Relaxed structures: Im-3m Na(110) on I4/m Ti5Se4(110)

10 cells of Na(110) on 5 of Ti5Se4(110), with [1-11] along [1-1-1]; the film is strained by −0.5% and −3.3% in the plane and +1.8% along its normal. The learned potential PET-MAD placed the film on the substrate, for up to three pairs of terminations. DFT then relaxed up to 6 Å on each side of the interface, with the rest of the substrate held and the rest of the film rigid, and the same atoms of each slab alone.

The interface (Na40Se40Ti50), relaxed in r2SCAN+rVV10:
130
Lattice="-1.7423 6.8293 0 -15.6811 -6.8293 0 0 0 35.84" pbc="T T F"
Se -15.682 -5.372 6.632
Se -13.94 1.457 6.632
Se -10.455 1.457 6.632
Se -6.971 1.457 6.632
Se -3.486 1.457 6.632
Ti -15.683 -0.408 6.937
Ti -12.198 -0.408 6.937
Ti -8.714 -0.408 6.937
Ti -5.229 -0.408 6.937
Ti -1.744 -0.408 6.937
Se -13.939 -2.242 7.379
Se -10.455 -2.242 7.379
Se -6.97 -2.242 7.379
Se -5.228 4.587 7.379
Se -1.743 4.587 7.379
Ti -13.939 -4.584 8.404
Ti -12.197 2.245 8.404
Ti -8.712 2.246 8.404
Ti -5.227 2.245 8.404
Ti -1.742 2.246 8.404
Ti -15.68 -6.817 8.909
Ti -13.938 0.012 8.909
Ti -10.453 0.012 8.909
Ti -6.968 0.012 8.909
Ti -3.484 0.012 8.909
Ti -15.681 -2.19 9.314
Ti -12.197 -2.189 9.314
Ti -8.712 -2.189 9.314
Ti -5.227 -2.189 9.314
Ti -3.485 4.64 9.314
Se -15.682 -4.556 10.334
Se -12.198 -4.556 10.334
Se -10.455 2.273 10.334
Se -6.971 2.273 10.334
Se -3.486 2.273 10.334
Se -13.939 -1.469 11.123
Se -10.454 -1.469 11.123
Se -6.969 -1.47 11.123
Se -3.485 -1.47 11.123
Ti -15.681 0.446 11.068
Ti -12.196 0.447 11.068
Ti -8.712 0.447 11.068
Ti -5.227 0.446 11.068
Ti -1.742 0.446 11.068
Se -1.742 5.36 11.123
Se -13.936 -5.352 13.436
Se -12.191 1.474 13.432
Se -8.708 1.472 13.434
Se -5.222 1.478 13.434
Se -1.737 1.473 13.433
Ti -13.938 -0.441 13.514
Ti -10.449 -0.441 13.509
Ti -6.963 -0.441 13.512
Ti -3.483 -0.439 13.511
Ti -1.736 6.388 13.51
Se -15.681 -2.249 14.212
Se -12.189 -2.245 14.204
Se -8.706 -2.247 14.207
Se -5.223 -2.247 14.209
Se -3.477 4.588 14.206
Ti -15.686 -4.589 15.232
Ti -12.185 -4.584 15.217
Ti -10.444 2.242 15.226
Ti -6.973 2.242 15.221
Ti -3.467 2.247 15.224
Ti -15.675 -0.008 15.68
Ti -12.194 -0.007 15.679
Ti -8.705 -0.008 15.683
Ti -5.225 -0.007 15.679
Ti -1.741 -0.002 15.683
Ti -13.924 -2.252 16.109
Ti -10.444 -2.25 16.114
Ti -6.965 -2.259 16.116
Ti -5.211 4.585 16.11
Ti -1.742 4.574 16.122
Se -13.922 -4.577 17.113
Se -12.189 2.246 17.119
Se -8.7 2.239 17.133
Se -1.737 2.239 17.147
Se -5.221 2.259 17.105
Ti -15.633 -6.395 17.692
Ti -13.941 0.435 17.7
Ti -10.454 0.432 17.695
Ti -6.928 0.434 17.701
Ti -3.525 0.437 17.699
Se -15.664 -1.497 17.954
Se -12.192 -1.481 17.957
Se -8.7 -1.469 17.966
Se -5.219 -1.507 17.951
Se -3.485 5.384 17.965
Na -10.535 -3.306 19.747
Na -14.002 -3.369 19.796
Na -5.27 3.423 19.786
Na -8.81 3.561 19.786
Na -1.852 3.691 19.754
Na -12.1 0.052 20.641
Na -1.642 0.288 20.634
Na -15.572 -0.084 20.669
Na -5.111 -0.117 20.664
Na -8.602 0.074 20.662
Na -16.164 -3.522 23.032
Na -7.269 2.704 22.999
Na -12.41 -4.729 23.069
Na -9.621 -2.447 23.126
Na -3.596 1.631 23.246
Na -4.515 4.942 23.195
Na -13.357 -1.4 23.38
Na -10.388 1.071 23.407
Na -6.586 -0.796 23.506
Na -17.178 -0.13 23.534
Na -14.377 -4.003 26.224
Na -11.415 -1.955 26.224
Na -4.62 -1.272 26.224
Na -15.248 -0.589 26.224
Na -8.453 0.094 26.224
Na -1.658 0.777 26.224
Na -12.286 1.46 26.224
Na -5.491 2.143 26.224
Na -9.324 3.509 26.224
Na -2.529 4.192 26.224
Na -12.459 -4.683 29.175
Na -16.293 -3.317 29.175
Na -9.497 -2.635 29.175
Na -13.331 -1.269 29.175
Na -6.535 -0.586 29.175
Na -17.164 0.097 29.175
Na -10.369 0.78 29.175
Na -3.574 1.463 29.175
Na -7.407 2.829 29.175
Na -4.445 4.878 29.175

The strained slab of Im-3m Na(110) alone (Na40), relaxed in r2SCAN+rVV10:
40
Lattice="-1.7423 6.8293 0 -15.6811 -6.8293 0 0 0 22.4" pbc="T T F"
Na -14.364 -3.999 6.77
Na -11.413 -1.934 6.788
Na -4.6 -1.285 6.757
Na -15.237 -0.587 6.781
Na -8.431 0.083 6.771
Na -1.642 0.793 6.783
Na -12.286 1.473 6.768
Na -5.463 2.122 6.784
Na -9.309 3.494 6.767
Na -2.517 4.205 6.77
Na -12.455 -4.675 9.715
Na -16.28 -3.33 9.711
Na -9.477 -2.642 9.718
Na -13.328 -1.259 9.726
Na -6.521 -0.608 9.714
Na -17.148 0.081 9.723
Na -10.362 0.77 9.713
Na -3.558 1.442 9.732
Na -7.391 2.815 9.716
Na -4.433 4.861 9.713
Na -14.364 -4.002 12.691
Na -11.402 -1.954 12.691
Na -4.607 -1.271 12.691
Na -15.236 -0.588 12.691
Na -8.44 0.095 12.691
Na -1.645 0.778 12.691
Na -12.274 1.461 12.691
Na -5.478 2.144 12.691
Na -9.312 3.51 12.691
Na -2.516 4.193 12.691
Na -12.447 -4.682 15.643
Na -16.28 -3.316 15.643
Na -9.485 -2.634 15.643
Na -13.318 -1.268 15.643
Na -6.523 -0.585 15.643
Na -17.151 0.098 15.643
Na -10.356 0.781 15.643
Na -3.561 1.464 15.643
Na -7.394 2.83 15.643
Na -4.432 4.879 15.643
